Relaxed structures: R-3c LaAlO3(11-20) on I-42d CuInS2(110)

2 cells of LaAlO3(11-20) on 2 of CuInS2(110), with [2-201] along [1-10]; the film is strained by +4.0% and +2.8% in the plane and −1.4% along its normal. The learned potential PET-MAD placed the film on the substrate, for up to three pairs of terminations. DFT then relaxed up to 6 Å on each side of the interface, with the rest of the substrate held and the rest of the film rigid, and the same atoms of each slab alone.

The strained slab of R-3c LaAlO3(11-20) alone (28 Al, 28 La and 84 O atoms), relaxed in r2SCAN+rVV10:
140
Lattice="4.4591 6.3681 0 -9.0945 6.3681 0 0 0 32" pbc="T T F"
O 0.642 4.278 7.1
O -3.906 7.462 7.1
O 1.141 8.631 7.099
O -3.407 11.815 7.099
O 0.938 1.679 8.012
La -1.337 3.272 8.002
O -3.609 4.863 8.012
La -5.884 6.455 8.002
La 0.891 6.457 8.019
La -3.656 9.641 8.019
O 3.165 4.862 8.143
O -1.382 8.046 8.143
Al 1.837 3.388 8.15
Al -2.71 6.572 8.15
Al -0.052 9.522 8.15
Al -4.599 12.707 8.15
O -1.374 0.992 9.13
O -5.921 4.176 9.13
O -1.299 5.549 9.132
O -5.846 8.733 9.132
O -3.676 2.629 9.641
O 0.999 3.91 9.641
O -8.223 5.813 9.641
O -3.548 7.094 9.641
O 0.894 6.454 10.565
O -3.653 9.637 10.565
La 0.935 1.679 10.718
La -3.612 4.863 10.718
Al -0.19 4.857 10.716
La 3.164 4.865 10.722
Al -4.737 8.041 10.716
La -1.384 8.049 10.722
Al 1.973 8.053 10.717
Al -2.574 11.237 10.717
O -1.339 3.271 10.813
O -5.886 6.455 10.813
O -1.35 5.768 11.969
O 3.134 7.143 11.969
O -5.897 8.952 11.969
O -1.414 10.327 11.969
O 0.933 4.222 12.113
O -3.614 7.406 12.113
O 0.847 8.685 12.111
O -3.7 11.87 12.111
O 0.936 1.678 13.202
O -3.611 4.862 13.202
La 0.89 6.456 13.346
La -3.657 9.64 13.346
La -1.339 3.273 13.38
Al 2.05 3.271 13.363
La -5.886 6.457 13.38
Al -2.497 6.455 13.363
Al 4.28 6.455 13.362
Al -0.268 9.639 13.362
O 3.164 4.863 13.521
O -1.383 8.047 13.521
O -3.447 2.525 14.595
O 0.773 4.015 14.597
O -7.994 5.709 14.595
O -3.775 7.199 14.597
O -1.172 0.934 14.767
O -5.719 4.118 14.767
O -1.502 5.606 14.765
O -6.05 8.79 14.765
O 0.892 6.454 15.839
O -3.655 9.638 15.839
La 0.935 1.68 15.984
La -3.613 4.864 15.984
Al -0.224 4.863 16
La 3.165 4.865 16.017
Al -4.771 8.047 16
La -1.383 8.049 16.017
Al 2.006 8.047 16
Al -2.541 11.231 16
O -1.339 3.271 16.158
O -5.887 6.455 16.158
O 1.056 4.117 17.232
O -3.491 7.301 17.232
O 0.728 8.791 17.235
O -3.819 11.975 17.235
O -1.216 5.71 17.405
O 3.001 7.198 17.402
O -5.763 8.894 17.405
O -1.546 10.382 17.402
O 0.936 1.678 18.477
O -3.611 4.862 18.477
Al 2.05 3.271 18.638
Al -2.497 6.455 18.638
La 0.89 6.456 18.622
Al 4.28 6.455 18.637
La -3.657 9.64 18.622
Al -0.268 9.639 18.637
La -1.339 3.273 18.655
La -5.886 6.457 18.655
O 3.164 4.863 18.796
O -1.383 8.047 18.796
O -1.296 1.04 19.88
O -5.843 4.224 19.88
O -1.379 5.502 19.879
O -5.926 8.686 19.879
O -3.579 2.581 20.018
O 0.903 3.957 20.02
O -8.126 5.765 20.018
O -3.645 7.141 20.02
O 0.895 6.45 21.173
O -3.652 9.634 21.173
La 0.935 1.682 21.271
La -3.612 4.866 21.271
Al -0.252 4.869 21.276
La 3.168 4.867 21.282
Al 2.035 8.041 21.278
Al -4.8 8.053 21.276
La -1.379 8.051 21.282
Al -2.512 11.225 21.278
O -1.335 3.27 21.418
O -5.882 6.455 21.418
O -1.437 5.812 22.355
O 3.223 7.097 22.352
O -5.984 8.996 22.355
O -1.324 10.281 22.352
O 0.926 8.728 22.848
O -3.621 11.912 22.848
O 0.861 4.171 22.86
O -3.686 7.355 22.86
O 0.941 1.668 23.849
O -3.606 4.852 23.849
Al -2.283 6.342 23.843
Al 4.071 6.574 23.843
Al -6.83 9.526 23.843
Al -0.476 9.758 23.843
La -1.343 3.278 23.965
O 3.169 4.865 23.985
La -5.89 6.462 23.965
La 0.895 6.457 23.989
O -1.378 8.049 23.985
La -3.652 9.641 23.989
O -1.086 5.444 24.898
O 2.868 7.471 24.893
O -5.633 8.629 24.898
O -1.679 10.656 24.893
